Relaxed structures: Pa-3 PdAs2(110) on P42/nmc HfO2(100)

1 cell of PdAs2(110) on 3 of HfO2(100), with [001] along [011]; the film is strained by +5.0% and +2.7% in the plane and −3.3% along its normal. The learned potential PET-MAD placed the film on the substrate, for up to three pairs of terminations. DFT then relaxed up to 6 Å on each side of the interface, with the rest of the substrate held and the rest of the film rigid, and the same atoms of each slab alone.

The interface (24 As, 33 Hf, 66 O and 12 Pd atoms), relaxed in r2SCAN+rVV10:
135
Lattice="3.5642 5.1523 0 -7.1284 5.1523 0 0 0 44.8" pbc="T T F"
O -1.783 3.343 6.835
O 1.781 3.343 6.835
O -5.347 6.063 6.769
O -1.782 6.063 6.769
O 1.782 6.063 6.769
O -1.783 8.495 6.835
Hf -0.001 2.046 7.11
Hf -3.565 7.199 7.11
Hf -0.001 7.199 7.11
Hf -5.346 4.676 8.374
Hf -1.782 4.676 8.374
Hf 1.782 4.676 8.374
O 0.001 0.693 8.621
O -3.563 5.846 8.621
O 0.001 5.846 8.621
O -3.565 3.313 8.668
O -0.001 3.313 8.668
O -3.565 8.465 8.668
O -5.348 4.135 10.435
O -1.784 4.135 10.435
O 1.78 4.135 10.435
O -1.782 1.568 10.591
Hf 0.002 2.522 10.601
O -5.346 6.72 10.591
O -1.782 6.72 10.591
Hf -3.562 7.675 10.601
Hf 0.002 7.675 10.601
O 0 1.038 12.274
O -3.564 3.615 12.274
O 0 3.614 12.274
Hf -5.346 5.152 12.274
Hf -1.782 5.152 12.274
Hf 1.782 5.152 12.274
O -3.564 6.191 12.274
O 0 6.191 12.274
O -3.564 8.767 12.274
O -1.782 1.538 14.056
Hf -3.564 2.576 14.056
Hf 0 2.576 14.056
O -5.346 4.114 14.056
O -1.782 4.114 14.056
O 1.782 4.114 14.056
O -5.346 6.69 14.056
O -1.782 6.69 14.056
Hf -3.564 7.728 14.056
O 0 1.038 15.838
O -3.564 3.615 15.838
O 0 3.614 15.838
Hf -5.346 5.152 15.838
Hf -1.782 5.152 15.838
Hf 1.782 5.152 15.838
O -3.564 6.191 15.838
O 0 6.191 15.838
O -3.564 8.767 15.838
O -1.782 1.538 17.62
Hf -3.564 2.576 17.62
Hf 0 2.576 17.62
O -5.346 4.114 17.62
O -1.782 4.114 17.62
O 1.782 4.114 17.62
O -5.346 6.69 17.62
O -1.782 6.69 17.62
Hf -3.564 7.728 17.62
O 0 1.038 19.402
O -3.564 3.615 19.402
O 0 3.614 19.402
Hf -5.346 5.152 19.402
Hf -1.782 5.152 19.402
Hf 1.782 5.152 19.402
O -3.564 6.191 19.402
O 0 6.191 19.402
O -3.564 8.767 19.402
O -5.355 6.742 21.048
Hf -0.003 2.519 21.098
Hf -3.581 7.691 21.145
O -1.801 1.556 21.172
Hf -3.561 2.601 21.164
O -5.246 4.148 21.242
O -1.876 4.146 21.175
O 1.813 4.144 21.22
O -1.768 6.701 21.232
O -0.092 3.532 22.866
O -3.637 6.105 22.925
O 0.033 0.938 22.961
O -0.017 6.093 23.049
O -3.503 8.711 22.965
O -3.435 3.519 23.122
Hf -1.809 5.033 23.054
Hf 1.775 5.027 23.107
Hf -5.33 4.91 23.231
Hf 0.065 2.362 24.497
O 1.723 3.738 24.64
Hf -3.669 7.542 24.598
O -1.914 6.399 24.727
Hf -0.183 7.408 24.694
O -1.779 1.399 24.77
O -5.363 6.375 24.786
O -1.335 3.973 24.888
O -1.734 8.851 24.86
As -1.706 4.113 26.681
Pd -2.129 1.777 27.228
As -3.967 8.012 27.311
Pd -5.548 4.199 27.445
As -3.548 5.595 27.546
As 0.2 4.89 28.051
As 0.188 1.018 28.199
Pd 1.575 2.902 29.235
As -1.425 7.906 29.324
As -2.559 2.888 29.382
Pd -1.97 5.422 29.43
As 2.962 4.904 30.171
As -4.229 6.126 30.442
As 0.2 2.98 31.327
Pd -1.945 1.554 31.384
Pd -5.55 4.148 31.37
As -0.515 5.311 31.422
As -3.3 7.335 32.341
As -3.309 3.474 32.46
Pd 1.581 2.881 33.407
As -6.11 5.512 33.421
Pd -1.932 5.427 33.46
As 2.142 5.422 33.465
As -0.543 7.379 34.419
As -0.543 3.591 34.632
As -3.988 7.84 35.295
Pd -5.53 4.156 35.454
As -3.406 5.487 35.498
Pd -1.908 1.581 35.577
As 0.439 4.71 36.593
As 0.345 0.999 36.663
Pd 1.91 2.836 37.327
Pd -1.848 5.355 37.313
As -1.232 7.756 37.358
As -2.398 3.032 37.638
As -3.229 9.26 38.024

The strained slab of Pa-3 PdAs2(110) alone (24 As and 12 Pd atoms), relaxed in r2SCAN+rVV10:
36
Lattice="3.5642 5.1523 0 -7.1284 5.1523 0 0 0 25.6" pbc="T T F"
As -1.551 4.202 7.185
As -4.022 8.086 7.59
As -3.573 5.678 7.816
Pd -2.092 1.905 7.927
Pd -5.612 4.292 7.899
As 0.179 1.113 8.623
As 0.328 4.913 8.554
Pd 1.618 2.959 9.64
As -1.461 7.986 9.721
Pd -1.959 5.505 9.771
As -2.623 3.088 9.92
As 3.006 4.971 10.586
As -4.21 6.223 10.806
As 0.214 3.042 11.73
Pd -1.931 1.637 11.807
Pd -5.528 4.228 11.778
As -0.5 5.388 11.8
As -3.281 7.406 12.744
As -3.29 3.545 12.862
Pd 1.6 2.952 13.809
As -6.091 5.583 13.823
Pd -1.913 5.498 13.862
As 2.162 5.493 13.868
As -0.523 7.45 14.821
As -0.524 3.661 15.034
As -3.969 7.911 15.697
Pd -5.51 4.227 15.857
As -3.387 5.557 15.901
Pd -1.889 1.651 15.979
As 0.459 4.781 16.995
As 0.364 1.069 17.065
Pd 1.929 2.906 17.729
Pd -1.829 5.425 17.716
As -1.213 7.827 17.76
As -2.379 3.103 18.041
As -3.21 9.331 18.426
